Relaxed structures: β-In0.25Ga1.75O3/β-Al1.25Ga0.75O3 on β-Al0.25Ga1.75O3(010)

Each layer is strained to the substrate's lattice, and an alloy is one ordered cell. In a superlattice, the layers' middles were held while the interfaces relaxed.

A superlattice of the two layers (Al18Ga35In3O84), relaxed in r2SCAN:
140
Lattice="5.785 0 0 -2.9179 11.8439 0 0 0 21.1427" pbc="T T T"
O 0.142 1.841 0.002
O 2.798 2.041 -0.002
Al 2.953 3.997 0.002
O 0.126 9.815 0.001
O 2.68 9.911 0.001
O 1.517 0.002 1.419
O 4.287 0.061 1.438
Al 1.378 1.86 1.442
O 1.577 3.812 1.442
Ga -0.02 4.827 1.434
Ga 2.87 6.976 1.427
O 4.121 4.001 1.46
O -1.295 7.858 1.492
O 1.303 8.019 1.484
Al 1.479 9.999 1.452
Al 4.347 1.065 2.905
O 0.167 1.866 2.905
O 2.788 2.043 2.908
Al 2.948 4.004 2.92
O 0.047 5.93 2.902
O 2.813 5.889 2.908
Al -0.065 7.815 2.921
O 0.126 9.786 2.913
O 2.651 9.964 2.915
Ga -1.482 10.769 2.898
O 1.513 0.008 4.376
O 4.287 0.068 4.376
Al 1.368 1.868 4.376
O 1.578 3.813 4.376
O 4.133 3.982 4.376
Ga -0.017 4.833 4.376
Ga 2.888 7.003 4.376
O -1.26 7.865 4.376
O 1.288 8.014 4.376
Al 1.473 10.001 4.376
Al 4.342 1.076 5.835
O 0.161 1.875 5.835
O 2.784 2.046 5.835
Al 2.949 4.004 5.835
O 0.049 5.94 5.835
O 2.824 5.892 5.835
Al -0.064 7.818 5.835
O 0.128 9.785 5.835
O 2.651 9.945 5.835
Ga -1.486 10.76 5.835
O 4.279 0.051 7.284
Al 1.373 1.851 7.289
O 1.579 3.818 7.286
O 4.135 4.005 7.268
Ga -0.012 4.848 7.305
Ga 2.89 6.996 7.307
O -1.261 7.865 7.293
O 1.291 8.014 7.291
Al 1.474 9.996 7.294
O -1.407 11.832 7.314
Al 4.321 1.045 8.749
O 0.13 1.838 8.71
O 2.798 2.037 8.718
Al 2.955 4.004 8.708
Al -0.059 7.842 8.746
O 2.835 5.914 8.8
O 0.07 5.979 8.756
O 0.127 9.78 8.753
O 2.645 9.925 8.765
Ga -1.493 10.732 8.779
O 1.549 3.834 10.117
O 4.239 3.955 10.058
O 4.28 0.011 10.196
Ga 1.307 1.829 10.242
Ga 0.012 4.889 10.222
Ga 2.888 7.073 10.241
O -1.26 7.896 10.199
O 1.293 8.041 10.207
Al 1.474 9.977 10.242
O -1.436 11.765 10.286
In 2.999 4.049 11.736
O 0.131 9.816 11.719
O 2.661 9.898 11.728
Ga 4.299 0.976 11.767
O 0.108 1.888 11.78
O 2.695 1.913 11.793
O 0.054 5.896 11.775
O 2.859 6.144 11.819
Ga -0.091 7.839 11.759
Ga -1.492 10.734 11.797
O 4.28 0.009 13.334
Ga 1.282 1.806 13.336
O 1.502 3.813 13.322
O 4.334 3.923 13.324
Ga 0.039 4.931 13.344
O -1.255 7.959 13.326
O 1.279 8.024 13.327
Ga 1.515 9.965 13.324
O -1.474 11.726 13.341
Ga 2.904 7.142 13.351
Ga 4.293 0.989 14.896
O 0.122 1.845 14.896
O 2.684 1.901 14.896
In 2.978 4.048 14.896
O 0.075 5.932 14.896
O 2.872 6.157 14.896
Ga -0.089 7.859 14.896
O 0.123 9.818 14.896
O 2.702 9.862 14.896
Ga -1.483 10.752 14.896
O 4.284 0.013 16.458
Ga 1.277 1.796 16.458
O 1.49 3.813 16.458
O 4.337 3.925 16.458
Ga 0.034 4.946 16.458
Ga 2.901 7.134 16.458
O -1.255 7.938 16.458
O 1.282 8.018 16.458
Ga 1.513 9.967 16.458
O -1.468 11.725 16.458
Ga 4.306 0.984 18.032
O 0.119 1.888 18.031
O 2.692 1.905 18.015
O 0.041 5.882 18.047
O 2.849 6.122 17.985
Ga -0.094 7.833 18.036
O 0.122 9.809 18.038
O 2.691 9.896 18.024
Ga -1.477 10.751 18.01
In 2.997 4.03 18.062
O -1.443 11.757 19.546
O 4.288 0.074 19.636
Ga 1.304 1.828 19.591
Ga 0.004 4.861 19.6
Ga 2.879 7.029 19.578
O -1.299 7.908 19.573
O 1.292 8.001 19.574
Ga 1.513 9.987 19.583
O 1.551 3.822 19.708
O 4.218 3.948 19.767
Al 4.327 1.064 21.115
O 0.061 5.911 21.093
O 2.835 5.913 21.054
Ga -0.097 7.827 21.108
Ga -1.484 10.765 21.085
